Relaxed structures: Fm-3m Al(100) on P-3m1 Co2AlSi2(01-11)

8 cells of Al(100) on 3 of Co2AlSi2(01-11), with [010] along [10-1-1]; the film is strained by +3.6% and +1.0% in the plane and −2.2% along its normal. The learned potential PET-MAD placed the film on the substrate, for up to three pairs of terminations. DFT then relaxed up to 6 Å on each side of the interface, with the rest of the substrate held and the rest of the film rigid, and the same atoms of each slab alone.

The interface (Al63Co30Si30), relaxed in r2SCAN+rVV10:
123
Lattice="5.8258 5.6828 0 -5.8258 5.6828 0 0 0 38.4" pbc="T T F"
Si -1.944 4.746 7.281
Si 1.94 4.746 7.281
Si -0.002 10.429 7.281
Co -0.002 3.559 7.542
Co -1.944 9.242 7.542
Co 1.94 9.242 7.542
Al -1.944 2.176 7.685
Al 1.94 2.176 7.685
Al -0.002 7.858 7.685
Co -0.002 1.015 8.38
Co -1.944 6.698 8.38
Co 1.94 6.698 8.38
Si -3.886 5.384 8.787
Si -0.002 5.384 8.787
Si 3.881 5.384 8.787
Si 0 2.903 9.732
Si -1.942 8.586 9.732
Si 1.942 8.586 9.732
Co -3.884 7.246 10.149
Co 0 7.246 10.149
Co 3.883 7.246 10.149
Al 0 0.314 10.615
Al -1.942 5.997 10.615
Al 1.942 5.997 10.615
Co -3.884 4.717 11.09
Co 0 4.717 11.09
Co 3.884 4.717 11.09
Si -1.941 3.374 11.458
Si 1.942 3.374 11.458
Si 0.001 9.056 11.458
Si -3.884 6.594 12.449
Si 0 6.594 12.449
Si 3.884 6.594 12.449
Co -1.942 5.243 12.848
Co 1.942 5.243 12.848
Co 0 10.925 12.848
Al -3.884 3.982 13.313
Al 0 3.982 13.313
Al 3.884 3.982 13.313
Co -1.942 2.72 13.778
Co 1.942 2.72 13.778
Co 0 8.403 13.778
Si 0 1.37 14.177
Si -1.942 7.052 14.177
Si 1.942 7.052 14.177
Si -1.943 4.599 15.153
Si 1.948 4.603 15.156
Si -0.003 10.289 15.157
Co 0.005 3.238 15.559
Co -1.946 8.93 15.555
Co 1.946 8.94 15.586
Al -1.935 1.967 16.021
Al 1.939 1.954 16.005
Al 0.002 7.66 16.013
Co 0.003 0.701 16.532
Co -1.939 6.401 16.476
Co 1.941 6.411 16.491
Si 0.015 5.072 16.846
Si -3.908 5.067 16.897
Si 3.891 5.07 16.866
Si 0.026 2.586 17.812
Si -1.962 8.285 17.802
Si 1.949 8.292 17.863
Co -3.852 6.904 18.284
Co -0.006 6.915 18.281
Co 3.868 6.897 18.299
Al -1.929 5.588 18.694
Al 1.915 5.673 18.786
Al 0.034 0.093 19.018
Co 0.012 4.382 19.168
Co 3.878 4.42 19.161
Si -0.047 8.846 19.316
Si -1.879 3.115 19.368
Si 1.942 3.167 19.381
Co -3.864 4.363 19.39
Al 3.668 6.443 20.744
Al -0.198 6.519 20.714
Al -3.236 6.619 20.704
Al 3.498 3.722 21.37
Al 0.333 3.861 21.418
Al -2.579 4.04 21.514
Al 0.558 9.728 21.5
Al 0.244 1.119 21.707
Al 1.908 5.413 23.049
Al -0.996 5.411 23.24
Al -0.923 8.12 23.196
Al 1.946 2.553 23.291
Al 1.893 8.154 23.268
Al -1.138 2.574 23.372
Al 4.71 5.316 23.357
Al -3.927 5.45 23.424
Al 0.422 3.957 25.224
Al 0.45 6.769 25.23
Al 0.404 1.149 25.272
Al 3.326 3.938 25.27
Al -2.512 3.972 25.315
Al -2.459 6.825 25.255
Al 3.318 6.774 25.269
Al 0.41 9.627 25.26
Al -1.036 2.546 27.319
Al 1.877 2.546 27.319
Al -3.949 5.388 27.319
Al -1.036 5.388 27.319
Al 1.877 5.388 27.319
Al 4.79 5.388 27.319
Al -1.036 8.229 27.319
Al 1.877 8.229 27.319
Al 0.42 1.123 29.294
Al -2.493 3.965 29.294
Al 0.42 3.965 29.294
Al 3.333 3.965 29.294
Al -2.493 6.806 29.294
Al 0.42 6.806 29.294
Al 3.333 6.806 29.294
Al 0.42 9.648 29.294
Al -1.038 2.543 31.287
Al 1.875 2.543 31.287
Al -3.951 5.384 31.287
Al -1.038 5.384 31.287
Al 1.875 5.384 31.287
Al 4.788 5.384 31.287
Al -1.038 8.226 31.287
Al 1.875 8.226 31.287

The strained slab of Fm-3m Al(100) alone (Al48), relaxed in r2SCAN+rVV10:
48
Lattice="5.8258 5.6828 0 -5.8258 5.6828 0 0 0 23.04" pbc="T T F"
Al 0.431 1.087 6.42
Al -2.482 3.928 6.42
Al 0.431 3.928 6.42
Al 3.344 3.928 6.42
Al -2.482 6.769 6.42
Al 0.431 6.769 6.42
Al 3.344 6.769 6.42
Al 0.431 9.611 6.42
Al -1.026 2.507 8.422
Al 1.887 2.507 8.422
Al -3.939 5.349 8.422
Al -1.026 5.349 8.422
Al 1.887 5.349 8.422
Al 4.8 5.349 8.422
Al -1.026 8.19 8.422
Al 1.887 8.19 8.422
Al 0.431 1.087 10.408
Al -2.482 3.929 10.408
Al 0.431 3.928 10.408
Al 3.344 3.928 10.408
Al -2.482 6.77 10.408
Al 0.431 6.77 10.408
Al 3.344 6.77 10.408
Al 0.431 9.611 10.408
Al -1.025 2.508 12.511
Al 1.888 2.508 12.511
Al -3.938 5.349 12.511
Al -1.025 5.349 12.511
Al 1.888 5.349 12.511
Al 4.801 5.349 12.511
Al -1.025 8.191 12.511
Al 1.888 8.191 12.511
Al 0.431 1.085 14.486
Al -2.482 3.927 14.486
Al 0.431 3.927 14.486
Al 3.344 3.927 14.486
Al -2.482 6.768 14.486
Al 0.431 6.768 14.486
Al 3.344 6.768 14.486
Al 0.431 9.609 14.486
Al -1.027 2.505 16.48
Al 1.886 2.505 16.48
Al -3.94 5.346 16.48
Al -1.027 5.346 16.48
Al 1.886 5.346 16.48
Al 4.799 5.346 16.48
Al -1.027 8.187 16.48
Al 1.886 8.187 16.48
